Relaxed point defects in VAgAl (P4/nmm)

Each is one defect in a periodic cell, named by the atoms that it adds and removes. Nearby atoms may have rearranged, and its site needn't be the most stable one. Unless it was free, the lattice is the bulk crystal's, which may come from another functional.

One interstitial H atom (Ag16Al16HV16), relaxed in r2SCAN with the lattice free:
49
Lattice="-6.2606 -6.2606 0 6.2606 0 -9.3094 25.0422 0 -18.6188" pbc="T T T"
Ag 22.702 -5.474 -24.273
Ag 25.829 -2.36 -24.278
Ag 21.124 -3.915 -22.371
Ag 24.27 -0.782 -22.376
Al 16.455 -5.497 -20.801
Al 19.569 -5.483 -20.791
Al 19.569 -2.347 -20.791
Al 22.683 -2.332 -20.801
V 18.008 -3.915 -19.23
V 21.129 -3.915 -19.23
V 21.129 -0.784 -19.221
V 24.269 -0.785 -19.221
V 13.308 -5.541 -18.077
V 16.438 -5.476 -18.119
V 16.438 -2.354 -18.119
V 19.569 -2.354 -18.11
Al 14.893 -3.915 -16.54
Al 18.001 -3.915 -16.549
Al 17.986 -0.801 -16.539
Al 21.151 -0.801 -16.539
Ag 10.175 -5.474 -14.964
Ag 13.308 -5.484 -14.993
Ag 16.442 -2.356 -14.964
Ag 13.308 -2.346 -14.993
Ag 11.754 -3.915 -13.061
Ag 11.749 -0.788 -13.066
Ag 14.868 -0.788 -13.066
Ag 8.617 -3.915 -13.037
Al 3.901 -5.497 -11.491
Al 7.048 -5.499 -11.49
Al 7.048 -2.331 -11.49
Al 10.194 -2.332 -11.491
V 5.422 -3.915 -9.953
V 8.674 -3.915 -9.953
V 8.608 -0.785 -9.912
V 11.748 -0.784 -9.912
H 7.048 -3.915 -9.36
V 0.787 -5.475 -8.8
V 3.918 -5.476 -8.809
V 3.918 -2.354 -8.809
V 7.048 -2.289 -8.768
Al 2.355 -3.915 -7.24
Al 5.463 -3.915 -7.231
Al 5.465 -0.768 -7.23
Al 8.63 -0.768 -7.23
Ag 0.787 -5.47 -5.66
Ag 3.914 -2.356 -5.655
Ag 2.346 -0.782 -3.757
Ag -0.782 -3.915 -3.727

One V vacancy (Ag18Al18V17, net moment 1.5 μB), relaxed in r2SCAN:
53
Lattice="0 0 9.3307 9.362 0 0 0 9.362 0" pbc="T T T"
V 3.894 3.894 0.542
V 7.028 3.894 0.542
V 3.894 7.029 0.542
V 7.028 7.029 0.542
V 3.876 0.78 0.629
V 7.046 0.78 0.629
V 0.78 3.876 0.629
V 0.78 7.046 0.629
Ag 0.78 0.78 0.898
Al 5.461 2.362 2.113
Al 2.362 5.461 2.113
Al 5.461 5.461 2.093
Al 8.56 5.461 2.113
Al 5.461 8.561 2.113
Al 2.376 2.376 2.233
Al 8.546 2.376 2.233
Al 2.376 8.546 2.233
Al 8.546 8.546 2.233
Ag 3.936 0.78 3.695
Ag 6.986 0.78 3.695
Ag 0.78 3.937 3.695
Ag 3.933 3.933 3.729
Ag 6.99 3.933 3.729
Ag 0.78 6.986 3.695
Ag 3.933 6.99 3.729
Ag 6.99 6.99 3.729
Ag 2.314 2.314 5.552
Ag 5.461 2.318 5.633
Ag 8.608 2.314 5.552
Ag 2.318 5.461 5.633
Ag 8.605 5.461 5.633
Ag 2.314 8.609 5.552
Ag 5.461 8.605 5.633
Ag 8.608 8.609 5.552
Ag 5.461 5.461 5.657
Al 0.78 0.78 7.228
Al 3.878 0.78 7.204
Al 7.045 0.78 7.204
Al 0.78 3.878 7.204
Al 3.905 3.905 7.185
Al 7.018 3.905 7.185
Al 0.78 7.045 7.204
Al 3.905 7.018 7.185
Al 7.018 7.018 7.185
V 5.461 2.336 8.743
V 2.374 2.374 8.719
V 8.549 2.374 8.719
V 2.335 5.461 8.743
V 8.587 5.461 8.743
V 2.374 8.549 8.719
V 8.549 8.549 8.719
V 5.461 8.587 8.743
V 5.461 5.461 8.755

One interstitial N atom (Ag16Al16NV16, net moment 0.3 μB), relaxed in r2SCAN with the lattice free:
49
Lattice="-6.2243 -6.2243 0 6.2242 0.0001 -9.4647 24.897 0.0001 -18.9294" pbc="T T T"
Ag 22.57 -5.452 -24.671
Ag 25.593 -2.25 -24.624
Ag 21.01 -3.892 -22.75
Ag 24.123 -0.78 -22.698
Al 16.354 -5.46 -21.08
Al 19.384 -5.519 -21.094
Al 19.384 -2.266 -21.094
Al 22.637 -2.266 -21.094
V 21.01 -3.892 -19.944
V 17.906 -3.892 -19.527
V 21.01 -0.788 -19.527
V 24.123 -0.78 -19.477
V 13.225 -5.454 -18.387
V 16.348 -5.454 -18.387
V 16.348 -2.331 -18.387
V 19.544 -2.426 -18.346
Al 14.786 -3.892 -16.814
Al 17.868 -3.892 -16.794
Al 17.898 -0.78 -16.849
Al 21.01 -0.75 -16.794
Ag 10.204 -5.534 -15.159
Ag 13.227 -5.452 -15.206
Ag 13.227 -2.333 -15.206
Ag 16.346 -2.333 -15.206
Ag 8.562 -3.892 -13.261
Ag 11.681 -3.892 -13.231
Ag 11.674 -0.78 -13.233
Ag 14.786 -0.788 -13.231
Al 3.964 -5.519 -11.629
Al 6.994 -5.46 -11.616
Al 6.994 -2.325 -11.616
Al 10.13 -2.325 -11.616
V 5.442 -3.892 -10.062
V 8.562 -3.892 -10.057
V 8.562 -0.773 -10.062
V 11.674 -0.78 -10.012
V 0.871 -5.359 -8.881
V 3.804 -5.359 -8.881
V 3.804 -2.426 -8.881
V 7 -2.331 -8.922
N 2.338 -3.892 -8.632
Al 5.45 -0.78 -7.385
Al 5.48 -3.892 -7.329
Al 8.562 -0.81 -7.329
Al 2.338 -3.892 -6.788
Ag 0.696 -5.534 -5.694
Ag 3.979 -2.251 -5.694
Ag -0.782 -3.892 -3.767
Ag 2.338 -0.773 -3.767
